Relaxed point defects in AlFe2Pt3 (P4/mmm)

Each is one defect in a periodic cell, named by the atoms that it adds and removes. Nearby atoms may have rearranged, and its site needn't be the most stable one. Unless it was free, the lattice is the bulk crystal's, which may come from another functional.

One Al vacancy (Al17Fe36Pt54), relaxed in r2SCAN:
107
Lattice="0 8.327 0 8.327 8.327 0 16.654 16.654 -21.8552" pbc="T T T"
Pt 18.027 20.817 -20.211
Pt 20.817 20.817 -20.214
Pt 20.817 23.608 -20.211
Pt 20.817 26.354 -20.211
Pt 23.608 29.144 -20.211
Pt 15.269 15.269 -20.019
Pt 15.269 18.039 -20.019
Pt 18.039 18.039 -20.019
Pt 18.039 23.596 -20.019
Fe 19.498 19.498 -18.252
Fe 19.498 22.137 -18.252
Fe 22.137 22.137 -18.252
Fe 22.137 27.825 -18.252
Fe 16.654 16.654 -18.227
Fe 16.654 19.547 -18.233
Fe 16.654 22.088 -18.233
Fe 19.547 24.981 -18.233
Fe 22.088 24.981 -18.233
Pt 15.264 15.264 -16.477
Pt 15.264 18.044 -16.477
Pt 18.044 18.044 -16.477
Pt 18.044 23.591 -16.477
Pt 12.49 15.257 -16.38
Pt 12.49 18.051 -16.38
Pt 15.257 20.817 -16.38
Pt 18.051 20.817 -16.38
Pt 12.49 12.49 -16.304
Fe 13.937 13.937 -14.582
Fe 13.929 16.654 -14.588
Fe 16.654 16.654 -14.595
Fe 13.937 19.371 -14.582
Fe 16.654 19.379 -14.588
Fe 19.371 19.371 -14.582
Fe 16.654 22.256 -14.588
Fe 19.371 22.264 -14.582
Fe 19.379 24.981 -14.588
Pt 9.714 12.49 -12.676
Pt 12.49 12.49 -12.725
Pt 12.49 15.266 -12.676
Pt 12.49 18.041 -12.676
Pt 15.266 20.817 -12.676
Pt 9.714 9.714 -12.645
Pt 9.714 15.267 -12.645
Pt 15.267 15.267 -12.645
Pt 15.267 18.041 -12.645
Al 8.327 8.327 -10.927
Al 8.327 11.114 -10.928
Al 11.116 11.116 -10.928
Al 8.327 13.867 -10.928
Al 11.116 13.865 -10.928
Al 13.865 13.865 -10.928
Al 11.114 16.654 -10.928
Al 13.867 16.654 -10.928
Al 13.865 19.443 -10.928
Pt 9.714 9.714 -9.21
Pt 9.714 12.49 -9.179
Pt 9.714 15.267 -9.21
Pt 12.49 15.266 -9.179
Pt 15.267 15.267 -9.21
Pt 12.49 18.041 -9.179
Pt 15.267 18.041 -9.21
Pt 15.266 20.817 -9.179
Pt 12.49 12.49 -9.13
Fe 5.61 5.61 -7.274
Fe 5.602 8.327 -7.267
Fe 8.327 8.327 -7.26
Fe 5.61 11.044 -7.274
Fe 11.044 11.044 -7.274
Fe 8.327 11.052 -7.267
Fe 8.327 13.929 -7.267
Fe 11.044 13.937 -7.274
Fe 11.052 16.654 -7.267
Pt 12.49 12.49 -5.551
Pt 6.93 12.49 -5.475
Pt 9.724 12.49 -5.475
Pt 12.49 15.257 -5.475
Pt 12.49 18.051 -5.475
Pt 6.937 6.937 -5.378
Pt 6.937 9.717 -5.378
Pt 9.717 9.717 -5.378
Pt 9.717 15.264 -5.378
Fe 2.844 2.844 -3.602
Fe 2.844 5.483 -3.602
Fe 5.483 5.483 -3.602
Fe 2.893 8.327 -3.621
Fe 5.434 8.327 -3.621
Fe 8.327 8.327 -3.628
Fe 5.483 11.171 -3.602
Fe 8.327 11.22 -3.621
Fe 8.327 13.761 -3.621
Pt 6.942 6.942 -1.836
Pt 6.942 9.712 -1.836
Pt 9.712 9.712 -1.836
Pt 9.712 15.269 -1.836
Pt 1.373 4.163 -1.645
Pt 4.163 4.163 -1.641
Pt 4.163 6.954 -1.645
Pt 4.163 9.7 -1.645
Pt 6.954 12.49 -1.645
Al 0 2.545 0
Al 2.733 2.733 0
Al 2.733 5.594 0
Al 5.594 5.594 0
Al 0 5.782 0
Al 2.545 8.327 0
Al 5.782 8.327 0
Al 5.594 11.06 0
